Relaxed surfaces of Sc2AsSe (R-3m)

Miller indices refer to the conventional cell with roughly a = 3.9 Å, c = 19.0 Å. A slab's termination, or an adsorbate's site, needn't be the most stable one. Unless it was free, the lattice is the bulk crystal's, which may come from another functional.

A (10-14) slab (5 As, 10 Sc and 5 Se atoms), relaxed in r2SCAN:
20
Lattice="3.8618 0 0 0 7.7608 0 0 0 25.9549" pbc="T T F"
As 1.931 5.811 7.346
Se 1.931 1.955 7.392
Sc 0 3.974 7.665
Sc 0 7.681 7.668
Sc 1.931 5.89 10.144
Sc 1.931 1.852 10.243
Se 0 3.877 10.284
As 0 7.751 10.26
Sc 0 0.054 12.913
As 1.931 1.922 12.977
Sc 0 3.789 13.042
Se 1.931 5.802 12.977
Sc 1.931 1.991 15.712
As 0 3.853 15.695
Se 0 7.728 15.671
Sc 1.931 5.714 15.811
Sc 0 3.924 18.287
Sc 0 7.63 18.29
Se 1.931 1.888 18.563
As 1.931 5.793 18.609

A (10-14) slab with Se2 beyond the crystal's formula (8 As, 16 Sc and 10 Se atoms), relaxed in r2SCAN:
34
Lattice="3.8618 0 0 0 15.5216 0 0 0 25.9549" pbc="T T F"
As 1.931 5.821 7.447
Se 1.931 2.109 7.51
Se 1.931 9.571 7.52
Sc 0 3.914 7.662
Sc 0 7.756 7.665
Sc 1.931 1.777 10.137
As 0 15.43 10.14
Sc 1.931 5.887 10.166
Sc 1.931 9.684 10.155
Se 0 11.688 10.191
Se 0 3.867 10.316
As 0 7.761 10.301
Sc 1.931 13.621 10.409
Sc 0 0.077 12.887
Se 1.931 5.8 12.923
As 1.931 1.922 12.977
Sc 0 7.837 12.984
As 1.931 9.682 12.977
Sc 0 11.528 12.971
Se 1.931 13.565 13.032
Sc 0 3.767 13.068
Sc 1.931 5.744 15.546
Se 0 15.497 15.639
As 0 11.604 15.654
Sc 1.931 2.067 15.818
As 0 3.934 15.814
Se 0 7.677 15.764
Sc 1.931 9.681 15.8
Sc 1.931 13.478 15.789
Sc 0 11.609 18.29
Sc 0 15.451 18.293
Se 1.931 1.734 18.445
Se 1.931 9.794 18.435
As 1.931 13.544 18.508

A (10-14) slab with Sc2Se2 beyond the crystal's formula (8 As, 18 Sc and 10 Se atoms), relaxed in r2SCAN:
36
Lattice="3.8618 0 0 0 15.5216 0 0 0 28.5861" pbc="T T F"
Se 0 7.565 7.396
Sc 1.931 5.923 7.72
Se 1.931 1.903 10.063
Se 1.931 9.771 10.147
As 1.931 13.574 10.086
Sc 0 3.881 10.232
Sc 0 7.743 10.187
As 1.931 5.8 10.251
Sc 0 11.741 10.369
Sc 0 15.436 10.398
Sc 1.931 1.857 12.934
Se 0 3.866 12.909
Sc 1.931 5.896 12.887
As 0 7.762 12.905
Sc 1.931 13.663 12.9
Sc 1.931 9.611 12.968
Se 0 11.644 12.973
As 0 15.516 12.981
As 1.931 1.927 15.605
Se 1.931 5.799 15.613
Sc 0 7.833 15.618
Sc 0 0.065 15.652
Sc 0 3.78 15.686
As 1.931 9.681 15.681
Sc 0 11.547 15.699
Se 1.931 13.578 15.677
Sc 1.931 2.007 18.188
Sc 1.931 5.703 18.217
As 0 11.643 18.335
Se 0 7.673 18.439
Sc 1.931 9.7 18.399
Sc 1.931 13.562 18.354
Se 0 0.018 18.523
As 0 3.869 18.5
Sc 0 11.521 20.866
Se 1.931 9.878 21.19
